Relaxed point defects in Zn2P2O7 (C2/c)

Each is one defect in a periodic cell, named by the atoms that it adds and removes. Nearby atoms may have rearranged, and its site needn't be the most stable one. Unless it was free, the lattice is the bulk crystal's, which may come from another functional.

N in place of one O atom (NO55P16Zn16, charge +1), loosely relaxed in r2SCAN:
88
Lattice="-4.1297 0 -8.6941 6.7779 -8.2583 -0.0368 -6.7779 -8.2583 0.0368" pbc="T T T"
Zn -7.486 -6.734 -8.672
Zn -4.132 -5.678 -8.654
Zn -4.348 -10.873 -8.623
Zn -4.289 -2.545 -8.551
Zn -1.139 -6.734 -8.476
O -6.195 -11.164 -7.757
O -3.082 -7.403 -7.788
O -6.216 -5.426 -7.768
O -2.676 -15.231 -7.74
O 0.59 -11.154 -7.708
O -3.157 -1.201 -7.714
O -3.714 -12.622 -7.59
O -0.024 -5.368 -7.612
O -6.982 -8.33 -7.49
O -0.336 -8.302 -7.407
O -3.616 -4.153 -7.41
N -3.224 -9.935 -7.248
P -3.253 -16.413 -6.973
P -6.549 -4.184 -6.958
O -1.361 -12.421 -6.874
P -6.691 -12.309 -6.878
O 1.997 -7.76 -6.772
P -3.392 -8.391 -6.685
O -1.365 -3.539 -6.495
P -2.841 -12.378 -6.394
P 0.58 -8.19 -6.184
O -4.859 -8.041 -6.195
P -6.438 -8.226 -6.064
P -2.812 -4.057 -6.113
O -3.117 -10.826 -6.007
O -2.634 -16.494 -5.574
O -5.886 -12.36 -5.567
O -5.976 -4.206 -5.548
O 0.636 -9.469 -5.411
O -2.527 -8.268 -5.448
O -6.917 -6.957 -5.382
O -2.763 -5.384 -5.421
O -6.719 -9.474 -5.259
O 0.178 -7.001 -5.307
O -3.056 -13.249 -5.205
O -3.304 -2.903 -5.237
Zn 1.635 -10.843 -4.497
Zn -1.663 -6.679 -4.48
Zn -2.124 -14.929 -4.396
Zn 1.28 -5.628 -4.285
Zn -2.164 -1.505 -4.291
Zn -5.78 -10.824 -4.155
Zn -5.876 -5.68 -4.153
Zn -2.407 -9.735 -4.086
O -4.297 -9.554 -3.454
O -0.94 -13.674 -3.356
O -1.501 -11.228 -3.362
O 2.507 -6.959 -3.435
O -0.918 -2.864 -3.398
O 2.649 -9.472 -3.331
O -4.788 -7.063 -3.303
O -0.646 -5.36 -3.327
O 1.749 -12.323 -3.123
O -1.586 -8.172 -3.107
O 5.202 -8.221 -3.137
O 1.832 -4.076 -3.075
P -4.707 -8.359 -2.563
P 2.262 -8.205 -2.589
P -1.134 -4.134 -2.573
P -1.38 -12.468 -2.527
O -2.685 -4.344 -2.383
O 0.71 -8.307 -2.241
O -6.141 -8.843 -2.084
O -2.786 -12.9 -1.922
P -0.806 -8.207 -1.796
P -4.159 -4.115 -1.83
P -0.84 -0.081 -1.772
P 2.475 -4.223 -1.693
O -0.449 -12.319 -1.328
O -3.836 -8.279 -1.31
O 2.959 -8.139 -1.232
O -0.497 -4.029 -1.201
O -0.789 -15.309 -1.015
O 2.525 -11.136 -1.023
O -1.146 -9.474 -1.02
O -1.075 -6.964 -0.983
O -4.472 -5.381 -1.024
O -4.365 -11.189 -0.887
O 1.918 -5.423 -0.926
O -1.347 -1.258 -0.947
Zn 0.418 -13.986 -0.34
Zn -3.17 -9.832 -0.125
Zn 3.616 -9.786 -0.108

N in place of one O atom (NO55P16Zn16, charge +3), loosely relaxed in r2SCAN:
88
Lattice="-4.1297 0 -8.6941 6.7779 -8.2583 -0.0368 -6.7779 -8.2583 0.0368" pbc="T T T"
Zn -1.027 -6.704 -8.66
Zn -4.531 -10.767 -8.446
O -2.844 -6.975 -7.817
O 0.018 -5.352 -7.76
O -2.797 -1.335 -7.772
O -6.404 -11.121 -7.716
O 0.799 -11.037 -7.686
O -6.269 -5.286 -7.715
O -3.38 -9.457 -7.626
O -3.551 -4.18 -7.628
O -3.651 -12.421 -7.465
O -0.221 -8.352 -7.548
O -7.076 -8.174 -7.404
O 2.502 -7.318 -6.984
P -3.339 -8.131 -6.941
P 0.037 -4.108 -6.938
P -6.503 -4.014 -6.932
O -1.293 -12.027 -6.797
O -4.788 -7.616 -6.554
N 2.103 -8.338 -6.485
O -1.44 -3.766 -6.35
P -2.958 -4.059 -6.258
P -3.181 -1.201 -6.346
P -2.727 -12.42 -6.245
P 0.24 -8.324 -6.107
P -6.234 -8.144 -6.123
O -5.877 -12.455 -5.654
O -3.526 -2.611 -5.696
O -2.722 -13.788 -5.602
O -2.527 -8.185 -5.639
O -5.929 -4.094 -5.507
O -6.12 -9.469 -5.446
O 0.083 -7.013 -5.439
O -3.119 -11.28 -5.305
O 0.028 -9.567 -5.306
O -3.274 -5.116 -5.26
O -2.394 -0.441 -5.338
O -6.69 -7.006 -5.198
Zn -5.026 -10.856 -4.629
Zn -1.7 -14.903 -4.419
Zn -2.119 -9.783 -4.365
Zn -2.271 -6.669 -4.307
Zn -5.466 -5.656 -4.316
Zn 1.008 -5.651 -4.261
Zn 0.97 -10.886 -4.084
O -4.228 -7 -3.459
O -0.873 -5.425 -3.545
Zn -2.455 -1.408 -3.517
O -0.935 -11.071 -3.354
O -3.995 -9.517 -3.397
O 2.347 -9.531 -3.362
O 2.087 -7.045 -3.385
O -1.489 -2.991 -3.4
O -0.804 -13.577 -3.23
O 1.77 -4.036 -3.238
O -1.547 -8.201 -3.144
O 1.791 -12.422 -3.02
O 5.162 -7.991 -2.943
P -4.466 -8.28 -2.655
P -1.328 -4.279 -2.651
P -1.215 -12.313 -2.512
O -6.035 -8.486 -2.49
P 2.033 -8.262 -2.517
O -2.749 -12.385 -2.176
O -2.735 -4.821 -2.157
P -4.298 -12.348 -1.852
O 0.601 -8.534 -1.906
P -0.957 -8.297 -1.752
P -7.387 -8.199 -1.731
P -4.151 -4.25 -1.708
O -0.473 -4.161 -1.401
O 2.972 -8.228 -1.309
O -0.487 -12.201 -1.177
O -3.903 -8.165 -1.243
O 2.772 -11.182 -1.074
O 2.111 -5.351 -1.135
O -4.583 -11.088 -1.025
O -1.455 -9.5 -0.979
O -1.167 -7.003 -0.962
O -0.991 -1.244 -1.049
O -0.511 -15.325 -0.796
O -4.597 -5.404 -0.792
Zn 0.237 -2.642 -0.325
Zn 0.294 -13.731 -0.204
Zn 3.871 -9.842 -0.208
Zn 0.108 -5.705 -0.174
Zn -3.069 -6.654 -0.098
Zn -3.351 -9.748 -0.048

N in place of one O atom (NO55P16Zn16, atomic moments summing to 0.8 μB), loosely relaxed in r2SCAN:
88
Lattice="-4.1297 0 -8.6941 6.7779 -8.2583 -0.0368 -6.7779 -8.2583 0.0368" pbc="T T T"
Zn -7.699 -6.71 -8.554
Zn -0.99 -6.722 -8.585
Zn -4.249 -2.593 -8.576
Zn -4.438 -10.844 -8.525
O -3.013 -1.255 -7.817
O -2.8 -15.276 -7.698
O -6.284 -11.128 -7.675
O 0.64 -11.115 -7.694
O -3.326 -9.476 -7.7
O -2.821 -7.005 -7.722
O 0.08 -5.351 -7.723
O -6.566 -5.345 -7.731
O -0.262 -8.355 -7.48
O -3.636 -4.215 -7.462
O -3.672 -12.462 -7.444
O -7.035 -8.314 -7.422
P 0.129 -12.346 -6.95
P -10.018 -8.281 -6.92
P -3.317 -8.202 -6.912
P 0.054 -4.091 -6.91
O -1.384 -11.984 -6.624
N 1.986 -8.118 -6.551
O -4.79 -7.758 -6.511
O -1.42 -3.72 -6.442
P -2.858 -12.353 -6.155
P 0.435 -8.278 -6.108
P -6.263 -8.203 -6.11
P -2.932 -4.087 -6.111
O -5.91 -12.457 -5.584
O -2.544 -8.312 -5.601
O -5.948 -4.211 -5.56
O -9.321 -8.357 -5.548
O -3.294 -11.13 -5.353
O 0.001 -7.014 -5.364
O -3.448 -2.858 -5.367
O -2.885 -13.612 -5.339
O -6.253 -9.477 -5.322
O -6.763 -7.006 -5.302
O -3.006 -5.344 -5.291
O 0.206 -9.51 -5.247
Zn -1.816 -14.986 -4.478
Zn -5.136 -10.846 -4.504
Zn 1.442 -10.846 -4.484
Zn -1.872 -6.71 -4.467
Zn -2.173 -9.794 -4.251
Zn -5.658 -5.674 -4.181
Zn 1.075 -5.666 -4.241
Zn -2.391 -1.554 -4.173
O -1.122 -11.183 -3.364
O 2.541 -9.519 -3.365
O -4.495 -7.03 -3.39
O 2.174 -7.04 -3.39
O -0.755 -5.383 -3.362
O -1.259 -2.91 -3.365
O -0.746 -13.667 -3.308
O -4.084 -9.519 -3.336
O 1.807 -4.056 -3.157
O 1.798 -12.318 -3.112
O -1.581 -8.177 -3.101
O 5.157 -8.2 -3.131
P -4.579 -8.294 -2.578
P 2.121 -8.289 -2.559
P -1.25 -4.178 -2.566
P -1.218 -12.435 -2.541
O -2.726 -12.769 -2.161
O -6.1 -8.636 -2.244
O -2.727 -4.611 -2.166
O 0.646 -8.626 -2.082
P -7.576 -8.297 -1.771
P -0.876 -8.29 -1.751
P -4.204 -4.181 -1.765
P 2.543 -4.172 -1.823
O 2.945 -8.195 -1.272
O -0.475 -4.058 -1.255
O -0.479 -12.318 -1.208
O -3.872 -8.175 -1.229
O 2.068 -5.405 -1.059
O -0.849 -15.305 -0.979
O -4.335 -11.178 -0.963
O 2.578 -11.17 -1.004
O -1.366 -9.518 -0.996
O -4.695 -5.386 -0.967
O -1.222 -1.266 -1
O -0.968 -7.027 -0.939
Zn 3.704 -9.815 -0.196
Zn 0.203 -5.675 -0.15
Zn 0.251 -13.935 -0.126
Zn -3.278 -9.79 -0.08

N in place of one O atom (NO55P16Zn16, charge +2, atomic moments summing to 0.7 μB), loosely relaxed in r2SCAN:
88
Lattice="-4.1297 0 -8.6941 6.7779 -8.2583 -0.0368 -6.7779 -8.2583 0.0368" pbc="T T T"
Zn -7.578 -6.72 -8.643
Zn -4.3 -2.59 -8.528
O -2.734 -15.248 -7.796
O -3.168 -7.504 -7.761
O -6.332 -5.451 -7.767
O 0.581 -11.179 -7.744
O -6.117 -11.104 -7.72
O 0.254 -5.339 -7.653
O -3.194 -1.221 -7.716
O -3.681 -12.625 -7.639
O -7.001 -8.333 -7.474
O -0.34 -8.293 -7.445
O -3.599 -4.207 -7.428
N -3.412 -10.016 -7.1
P -3.284 -16.428 -6.989
P -6.546 -4.197 -6.965
P -6.591 -12.296 -6.884
O -1.359 -12.318 -6.767
O 1.98 -7.754 -6.772
P -3.467 -8.347 -6.586
O -1.314 -3.666 -6.567
P -2.847 -12.443 -6.417
P 0.558 -8.196 -6.2
O -4.918 -8.163 -6.076
P -2.776 -4.117 -6.145
O -3.18 -10.824 -6.009
P -6.525 -8.253 -6.029
O -9.41 -8.223 -5.572
O -5.913 -4.218 -5.582
O -5.839 -12.324 -5.54
O 0.623 -9.482 -5.442
O -2.538 -8.324 -5.406
O -6.94 -6.967 -5.357
O -2.777 -5.435 -5.433
O 0.154 -7.006 -5.318
O -3.231 -2.936 -5.285
O -3.105 -13.289 -5.232
O -6.839 -9.504 -5.234
Zn 1.693 -10.84 -4.559
Zn -1.663 -6.678 -4.466
Zn -2.156 -14.943 -4.377
Zn -2.115 -1.521 -4.352
Zn 1.257 -5.641 -4.276
Zn -5.828 -5.667 -4.183
Zn -5.829 -10.834 -4.096
Zn -2.47 -9.693 -3.92
O 2.531 -6.968 -3.463
O -0.906 -13.674 -3.415
O -1.518 -11.234 -3.415
O -4.397 -9.535 -3.383
O 2.699 -9.488 -3.383
O -4.719 -7.024 -3.33
O -0.692 -5.336 -3.326
O -0.921 -2.845 -3.336
O 1.786 -12.292 -3.145
O 5.212 -8.217 -3.148
O -1.583 -8.147 -3.077
O 1.833 -4.103 -3.051
P -1.36 -12.476 -2.591
P 2.29 -8.232 -2.638
P -4.711 -8.282 -2.524
P -1.137 -4.125 -2.522
O 0.74 -8.36 -2.321
O -2.68 -4.275 -2.236
O -2.747 -12.935 -1.98
O -6.144 -8.592 -1.931
P 5.87 -8.306 -1.786
P -0.745 -8.191 -1.798
P -4.201 -4.091 -1.805
P 2.53 -4.229 -1.696
O -0.431 -12.336 -1.389
O -3.786 -8.238 -1.309
O 2.975 -8.167 -1.272
O -0.42 -4.055 -1.188
O 2.406 -11.115 -0.976
O -1.089 -9.457 -1.01
O -0.943 -6.942 -0.995
O -4.556 -5.365 -1.031
O -1.342 -1.269 -0.958
O -1.078 -15.276 -0.95
O -4.266 -11.186 -0.907
O 2.069 -5.444 -0.882
Zn 0.322 -14.032 -0.367
Zn -3.113 -9.81 -0.13
Zn 3.632 -9.806 -0.147
Zn 3.558 -6.684 -0.072
Zn -0.18 -10.918 -0.043
Zn 0.215 -5.735 -0.007

N in place of one O atom (NO55P16Zn16, charge -1), relaxed in r2SCAN:
88
Lattice="-4.1297 0 -8.6941 6.7779 -8.2583 -0.0368 -6.7779 -8.2583 0.0368" pbc="T T T"
Zn -4.481 -10.816 -8.545
Zn -7.789 -6.713 -8.498
Zn -0.987 -6.748 -8.55
Zn -4.246 -2.534 -8.527
O -2.894 -1.277 -7.809
O -2.856 -15.291 -7.659
O -6.309 -11.106 -7.677
O 0.644 -11.132 -7.701
O -3.366 -9.455 -7.69
O -2.836 -6.984 -7.729
O -6.589 -5.357 -7.723
O 0.079 -5.332 -7.729
O -3.638 -4.21 -7.46
O -3.681 -12.436 -7.439
O -0.394 -8.373 -7.445
O -7.005 -8.284 -7.426
P -3.331 -8.174 -6.914
P -6.649 -4.094 -6.912
P 0.051 -4.075 -6.911
P -3.286 -0.068 -6.904
O -1.383 -11.98 -6.626
N 1.987 -8.333 -6.552
O -4.791 -7.702 -6.507
O -1.423 -3.714 -6.438
P -2.859 -12.335 -6.154
P 0.485 -8.323 -6.157
P -6.253 -8.172 -6.107
P -2.933 -4.09 -6.109
O -5.905 -12.434 -5.59
O -9.188 -8.377 -5.576
O -2.572 -8.283 -5.597
O -5.946 -4.206 -5.559
O -3.272 -11.105 -5.351
O 0.054 -7.03 -5.402
O -3.451 -2.874 -5.353
O -2.89 -13.59 -5.334
O -6.22 -9.454 -5.331
O 0.095 -9.531 -5.251
O -6.752 -6.981 -5.294
O -2.988 -5.353 -5.299
Zn -1.827 -15.006 -4.51
Zn -5.102 -10.819 -4.491
Zn 1.442 -10.786 -4.528
Zn -1.793 -6.709 -4.527
Zn -2.039 -9.767 -4.337
Zn 1.094 -5.686 -4.288
Zn -5.668 -5.649 -4.155
Zn -2.362 -1.531 -4.214
O 2.565 -9.512 -3.381
O -4.543 -7.018 -3.358
O 2.174 -7.032 -3.378
O -0.746 -5.361 -3.37
O -1.245 -2.891 -3.378
O -0.746 -13.672 -3.312
O -1.151 -11.193 -3.339
O -4.069 -9.499 -3.334
O 1.823 -4.074 -3.174
O 1.795 -12.283 -3.105
O -1.575 -8.158 -3.116
O 5.173 -8.195 -3.125
P -4.582 -8.294 -2.565
P 2.125 -8.293 -2.568
P -1.241 -4.156 -2.571
P -1.229 -12.452 -2.534
O -2.728 -12.829 -2.162
O -6.098 -8.675 -2.212
O -2.724 -4.574 -2.165
O 0.647 -8.664 -2.115
P -7.574 -8.298 -1.76
P -0.871 -8.289 -1.766
P -4.206 -4.154 -1.757
P 2.549 -4.194 -1.833
O 2.934 -8.193 -1.276
O -0.469 -4.026 -1.258
O -0.496 -12.333 -1.196
O -3.877 -8.162 -1.215
O 2.064 -5.412 -1.054
O -0.842 -15.294 -0.989
O -4.306 -11.193 -0.991
O 2.575 -11.147 -0.989
O -1.383 -9.496 -1.001
O -0.92 -7.016 -0.97
O -4.699 -5.359 -0.958
O -1.237 -1.257 -0.982
Zn 0.204 -5.653 -0.167
Zn 0.237 -13.944 -0.091
Zn 3.691 -9.786 -0.149
Zn -3.415 -9.771 0.013
